Relaxed structures from a DFT study of an O vacancy near the interface of HfO2 on Si(001)

They can include metastable forms and reference structures, such as a clean host or a free molecule. Learned potentials proposed many of the starting structures, and made any amorphous part.

A periodic cell (H8Hf78O179Si208), relaxed in HSE06:
473
Lattice="10.8885 10.8885 0 -10.8885 10.8885 0 -0.3885 -0.5417 31.6355" pbc="T T T"
O 1.345 9.365 0.176
O 1.344 20.249 0.18
Si 2.415 3.063 0.251
O 1.157 4.164 0.265
O 1.185 15.021 0.302
Si -3.259 8.381 0.409
Si 7.651 8.392 0.396
Si 0.166 10.484 0.407
Si 5.358 10.697 0.442
Si 0.194 21.401 0.412
Si -5.537 10.698 0.459
Si -0.03 5.205 0.642
Si 2.404 13.956 0.558
Si 2.389 8.224 0.71
Si -3.44 14.098 0.749
Si 5.828 15.854 0.737
Si -0.019 16.069 0.668
Si 2.395 19.116 0.71
Si 7.44 14.07 0.76
Si -5.049 15.905 0.759
Si 1.298 1.368 1.624
Si -1.56 9.482 1.696
Si 9.341 9.501 1.688
Si 1.235 12.201 1.69
Si 3.936 4.053 1.802
Si -4.35 12.237 1.836
Si -1.583 4.038 1.924
Si -4.199 6.79 1.908
Si 6.726 6.813 1.936
Si -6.964 9.5 1.909
Si 3.928 9.498 1.897
Si 6.532 12.219 1.85
Si -1.585 14.923 1.949
Si 3.971 14.989 1.937
Si 1.131 6.746 1.97
Si 1.138 17.637 1.974
Si -0.135 2.607 3.112
Si -2.873 10.877 3.108
Si 8.02 10.871 3.115
Si 2.604 5.408 3.212
Si -5.605 8.121 3.245
Si 5.292 8.13 3.246
Si -0.263 8.155 3.205
Si -8.343 10.932 3.166
Si 2.549 10.904 3.188
Si -0.158 13.494 3.157
Si -5.689 13.572 3.237
Si -0.261 19.052 3.201
Si -2.84 5.469 3.3
Si 5.216 13.543 3.289
Si 2.587 16.333 3.278
Si -2.821 16.37 3.323
Si 1.203 4.018 4.503
Si -4.217 9.521 4.524
Si 1.154 9.521 4.52
Si 6.672 9.524 4.534
Si -1.533 12.191 4.542
Si 9.374 12.202 4.518
Si 1.195 14.906 4.534
Si 1.159 20.427 4.506
Si 3.908 6.781 4.592
Si -7.007 12.224 4.608
Si 3.874 12.205 4.635
Si 6.628 14.949 4.573
Si -4.27 14.953 4.554
Si 3.911 17.693 4.631
Si -1.508 6.805 4.655
Si -1.491 17.706 4.669
Si 2.526 2.702 5.94
Si -0.12 5.395 5.911
Si 5.267 5.413 5.941
Si -2.902 8.172 5.944
Si 2.522 8.153 5.901
Si -0.19 10.849 5.925
Si 5.295 10.848 5.922
Si -5.597 10.857 5.904
Si 10.7 10.857 5.915
Si -2.892 13.58 5.894
Si 8.015 13.575 5.894
Si -0.122 16.291 5.934
Si 2.516 19.068 5.913
Si 7.989 8.175 5.951
Si 2.525 13.586 5.958
Si 5.27 16.3 5.953
Si 1.166 1.335 7.275
Si -1.514 4.052 7.251
Si 3.9 4.056 7.302
Si -4.256 6.796 7.283
Si 1.205 6.77 7.293
Si 6.629 6.793 7.279
Si -6.976 9.509 7.259
Si -1.537 9.504 7.312
Si 3.91 9.49 7.257
Si 9.354 9.512 7.31
Si -4.248 12.221 7.277
Si 1.16 12.218 7.285
Si 6.648 12.222 7.279
Si -1.524 14.94 7.255
Si 3.902 14.944 7.312
Si 1.209 17.668 7.302
Si -0.177 2.701 8.637
Si -2.871 5.426 8.6
Si -5.636 8.139 8.633
Si 5.253 8.132 8.636
Si -8.338 10.868 8.607
Si 2.551 10.857 8.606
Si -5.614 13.575 8.646
Si -0.183 13.59 8.639
Si 5.28 13.574 8.65
Si -2.878 16.315 8.602
Si 2.557 5.419 8.677
Si -0.176 8.125 8.651
Si -2.902 10.865 8.667
Si 7.99 10.866 8.67
Si 2.559 16.312 8.683
Si -0.177 19.02 8.654
Si -1.527 1.355 10.004
Si 1.178 4.045 10.02
Si -4.229 4.084 9.961
Si -6.954 6.781 10.029
Si -1.534 6.754 10.008
Si 3.931 6.776 10.028
Si -9.676 9.504 9.975
Si -4.291 9.493 10.007
Si 1.211 9.498 9.975
Si 6.598 9.491 10.006
Si -7.003 12.211 9.993
Si -1.531 12.241 10.005
Si 3.887 12.205 9.989
Si 1.176 14.934 10.02
Si -4.234 14.97 9.962
Si -1.537 17.644 10.007
Si -0.134 -0.009 11.325
Si -2.873 2.753 11.335
Si -2.945 8.088 11.342
Si 7.943 8.089 11.343
Si -0.135 10.877 11.324
Si -2.877 13.64 11.335
Si 2.54 2.674 11.379
Si -5.584 5.397 11.365
Si -0.169 5.409 11.393
Si 5.302 5.394 11.367
Si -8.33 8.154 11.355
Si 2.558 8.15 11.356
Si -5.666 10.852 11.368
Si 5.223 10.851 11.368
Si 2.54 13.56 11.374
Si -0.171 16.299 11.391
Si -1.538 9.489 12.57
Si 9.351 9.491 12.57
Si -4.312 12.314 12.611
Si 6.578 12.315 12.609
Si 3.932 4.026 12.705
Si 1.239 6.766 12.711
Si 3.934 14.915 12.7
Si 1.238 17.656 12.708
Si 1.191 1.322 12.777
Si -1.526 4.06 12.781
Si -4.264 6.73 12.788
Si 6.623 6.729 12.788
Si -7.01 9.486 12.776
Si 3.878 9.485 12.775
Si 1.191 12.209 12.774
Si -1.528 14.948 12.778
Si -2.907 10.928 13.792
Si 7.983 10.93 13.791
Si -0.203 8.145 13.941
Si -0.202 19.035 13.94
Si 2.642 5.404 14.079
Si -5.672 8.081 14.123
Si 5.217 8.083 14.125
Si -5.625 13.581 14.116
Si 5.266 13.583 14.113
Si 2.641 16.293 14.073
Si -0.129 2.723 14.153
Si -2.895 5.373 14.19
Si -8.352 10.858 14.18
Si 2.537 10.857 14.179
Si -0.131 13.611 14.15
Si -2.895 16.261 14.189
Si -4.218 9.592 15.136
Si 6.672 9.596 15.136
Si -1.649 1.317 15.28
Si -1.65 12.204 15.28
Si -1.426 6.769 15.394
Si -9.776 9.417 15.411
Si 1.111 9.418 15.411
Si -1.426 17.659 15.392
Si 1.303 4.091 15.501
Si -6.932 12.192 15.546
Si 3.959 12.194 15.54
Si 1.303 14.98 15.495
Si -4.301 4.027 15.58
Si -6.969 6.712 15.609
Si 3.92 6.716 15.612
Si -4.3 14.913 15.579
Si -2.785 8.347 16.42
Si 8.107 8.352 16.419
Si 10.319 10.598 16.549
Si 1.98 7.611 16.629
Si -0.573 10.595 16.55
Si 1.982 18.499 16.627
Si 0.326 5.862 16.702
Si -5.343 10.874 16.734
Si 5.549 10.881 16.734
Si 0.327 16.751 16.697
Si -3.215 13.178 16.752
Si 7.677 13.183 16.752
Si 2.907 2.965 16.878
Si 2.906 13.85 16.871
Si 5.141 5.202 17.088
Si 5.136 16.087 17.092
O -1.724 9.489 17.19
O 9.169 9.491 17.192
O -3.913 7.656 17.32
O 6.98 7.668 17.325
O -4.259 11.999 17.296
O 6.634 12.004 17.295
O 4.026 14.9 17.549
O 4.03 4.016 17.552
H -2.515 2.835 17.945
H -2.519 13.718 17.945
O -0.301 0.416 18.013
H 2.183 8.042 18.03
O -5.891 9.905 17.957
O 5.003 9.916 17.959
O -0.307 11.3 18.016
H 2.19 18.927 18.028
O -0.033 5.41 18.209
O -0.036 16.302 18.204
O 2.349 2.328 18.277
O 2.333 13.201 18.255
O -5.166 5.754 18.518
O 5.732 5.756 18.512
Hf -4.909 7.99 19.03
Hf 5.978 8.008 19.028
Hf -1.672 10.229 19.305
Hf 9.225 10.232 19.304
O -3.168 8.964 19.405
O 7.721 8.979 19.415
Hf 0.991 12.287 19.447
Hf 0.996 1.392 19.452
O -9.212 10.299 19.535
O 1.678 10.308 19.541
O -6.976 7.897 19.581
O 3.912 7.915 19.562
Hf -7.206 9.999 19.703
Hf 3.684 10.019 19.708
O -0.317 2.829 19.787
O -0.323 13.725 19.782
O -2.308 6.133 19.86
O -2.818 11.779 19.894
O 8.085 11.78 19.903
O -6.575 11.959 19.945
O -2.309 17.033 19.859
Hf -0.77 4.848 19.962
O 4.331 11.966 19.952
Hf -0.776 15.742 19.954
O -4.931 13.902 20.055
O 5.976 13.902 20.068
Hf -6.967 14.068 20.194
Hf 3.943 14.069 20.222
O -0.778 8.753 20.302
O -0.781 19.639 20.31
Hf -4.059 15.85 20.448
O 2.475 4.573 20.478
Hf -4.05 4.952 20.469
O 2.487 15.463 20.49
O -5.394 9.743 20.621
O 5.493 9.742 20.625
O -2.39 14.662 20.643
O -2.374 3.769 20.67
O -4.366 7.12 20.742
O 6.52 7.122 20.732
O -0.397 0.376 20.774
O -0.407 11.271 20.772
Hf -4.658 11.812 20.776
Hf 6.248 11.797 20.795
O 4.808 5.077 21.037
O 2.08 1.98 21.063
Hf 3.324 6.638 21.115
O 2.083 12.877 21.055
O 4.818 15.952 21.065
Hf 3.338 17.511 21.144
Hf -2.502 7.848 21.175
Hf -2.509 18.737 21.176
Hf -1.666 2.005 21.392
Hf -1.683 12.899 21.375
O 0.344 5.267 21.546
Hf -10.037 9.577 21.475
Hf 0.851 9.588 21.471
O 0.337 16.164 21.538
O 1.51 7.653 21.56
O -7.95 10.068 21.625
O 2.944 10.081 21.633
O 1.514 18.533 21.58
O -3.241 9.859 21.884
O 7.624 9.884 21.902
O -3.576 12.827 22.203
O 7.331 12.812 22.214
O -6.883 13.813 22.23
O 4.029 13.783 22.246
Hf 1.678 3.816 22.292
O -6.463 7.671 22.333
O 4.427 7.672 22.314
Hf 1.656 14.703 22.281
O -1.745 6.35 22.426
O -1.755 17.242 22.429
O -3.985 4.933 22.513
O -3.998 15.828 22.503
O -0.202 2.816 22.573
O -5.652 11.377 22.635
O -0.231 13.713 22.555
Hf -5.17 9.107 22.746
O 5.24 11.367 22.654
Hf -7.695 11.745 22.731
Hf 3.192 11.763 22.743
O -0.696 8.735 22.846
Hf 5.7 9.116 22.757
O 3.016 5.498 22.9
O 3.027 16.333 22.938
O -0.702 19.623 22.857
Hf 0.158 6.767 22.991
Hf 0.155 17.65 23.001
Hf 5.009 15.428 23.231
Hf -5.903 15.471 23.184
O -3.463 7.948 23.254
O 7.41 7.956 23.251
O -9.808 10.65 23.263
O 1.078 10.657 23.261
O 9.253 11.645 23.418
O -1.66 11.655 23.416
O 2.064 2.249 23.697
Hf -2.261 9.752 23.723
Hf 8.621 9.754 23.725
O 2.032 13.157 23.675
Hf -3.035 5.999 24.035
Hf -3.049 16.898 24.036
Hf 0.227 1.483 24.107
O 0.88 5.061 24.07
Hf -4.123 12.368 24.109
Hf 0.206 12.379 24.087
Hf 6.782 12.375 24.125
O 0.853 15.93 24.068
O 1.628 7.767 24.329
O 1.628 18.614 24.347
O -4.197 10.351 24.381
O 6.677 10.352 24.429
O -5.049 14.105 24.409
O 5.931 14.113 24.405
O -5.129 5.974 24.533
O -7.567 10.598 24.472
O 3.314 10.654 24.5
O 5.755 5.968 24.551
O -0.942 6.647 24.847
O -5.879 8.572 24.765
O 4.971 8.579 24.761
O -0.962 17.523 24.847
Hf 2.605 6.067 24.941
O 3.618 4.307 24.968
Hf 2.598 16.878 24.958
O 3.671 15.15 25.093
O -2.311 4.405 25.251
Hf -9.214 9.577 25.261
Hf 1.66 9.606 25.267
O -2.386 15.298 25.27
O 0.306 2.866 25.573
O -5.753 12.152 25.561
O 5.157 12.208 25.638
O 0.234 13.75 25.552
O -2.045 9.601 25.719
O 8.866 9.609 25.717
Hf -0.342 4.805 25.788
O -10.115 11.298 25.804
O 0.735 11.309 25.791
O -2.947 12.395 25.799
O 7.998 12.398 25.789
Hf -0.39 15.686 25.785
O -3.217 7.03 25.857
Hf -6.098 10.231 25.907
Hf 4.79 10.262 25.905
O -3.219 17.942 25.854
Hf -5.192 7.23 26.114
Hf 5.699 7.26 26.12
Hf -6.533 13.879 26.156
Hf 4.409 13.892 26.391
O -7.228 6.836 26.485
O 3.688 6.816 26.503
O 1.438 5.701 26.555
Hf -1.456 7.769 26.575
O 1.408 16.544 26.559
Hf -1.452 18.662 26.581
O 0.346 8.74 26.713
O 0.366 19.603 26.723
O -7.821 9.503 26.791
O 3.058 9.491 26.782
Hf -3.04 3.275 26.906
O -4.909 4.15 26.913
Hf -3.097 14.147 26.925
O -5.068 14.853 27.046
O -4.65 9.178 27.066
O 6.226 9.163 27.064
Hf 8.052 10.739 27.342
O 2.538 13.571 27.342
Hf 0.537 1.817 27.385
O 2.66 2.702 27.379
O -1.05 3.378 27.401
Hf -2.867 10.725 27.356
Hf 0.496 12.71 27.367
O -1.109 14.261 27.387
O -0.953 5.986 27.532
O -0.983 16.874 27.524
O -1.019 0.503 27.865
O -1.048 11.373 27.866
O -6.352 11.218 27.98
O 4.524 11.168 27.959
O -4.757 6.702 28.125
Hf 2.399 6.655 28.147
O 6.124 6.68 28.129
O -3.751 12.554 28.102
O 7.155 12.561 28.069
Hf 2.363 17.544 28.127
O -1.957 8.886 28.224
O 8.953 8.912 28.218
O -9.409 11.113 28.566
O 1.453 11.096 28.552
O 3.724 5.24 28.708
Hf -0.054 9.715 28.7
O 3.703 16.147 28.66
Hf -0.031 20.61 28.706
O -3.04 4.305 28.758
Hf -7.729 9.928 28.82
Hf 3.13 9.918 28.808
O 4.763 13.806 28.78
O -3.071 15.205 28.754
Hf -5.007 4.855 28.902
Hf -0.702 4.629 29.043
O 1.644 8.442 28.979
O -9.223 8.459 28.99
Hf -0.756 15.513 29.038
Hf -5.045 15.742 28.983
O 0.644 2.954 29.104
O 0.565 13.862 29.088
Hf 2.612 3.583 29.219
O 1.279 5.34 29.202
O -6.508 8.414 29.241
Hf -4.526 8.445 29.202
O 4.343 8.38 29.22
Hf 6.334 8.44 29.194
O -3.916 10.382 29.232
O 6.944 10.396 29.189
Hf 2.54 14.489 29.16
O 1.234 16.245 29.195
Hf 5.665 12.02 29.289
O -6.176 13.799 29.347
Hf -5.213 12.017 29.351
O -3.412 7.348 30.523
O 7.512 7.39 30.501
O -0.656 10.246 30.524
O 10.251 10.253 30.522
O 4.439 10.824 30.647
O -6.486 10.831 30.675
O -5.524 4.842 30.811
O 2.78 13.319 30.763
O -1.109 5.15 30.902
H -3.552 13.219 30.922
H 7.256 13.192 30.914
O -5.444 15.964 30.887
O -1.1 15.989 30.923
H 2.656 7.012 31.189
H 2.665 17.901 31.192
O -4.817 9.005 31.609
O 6.069 8.996 31.595
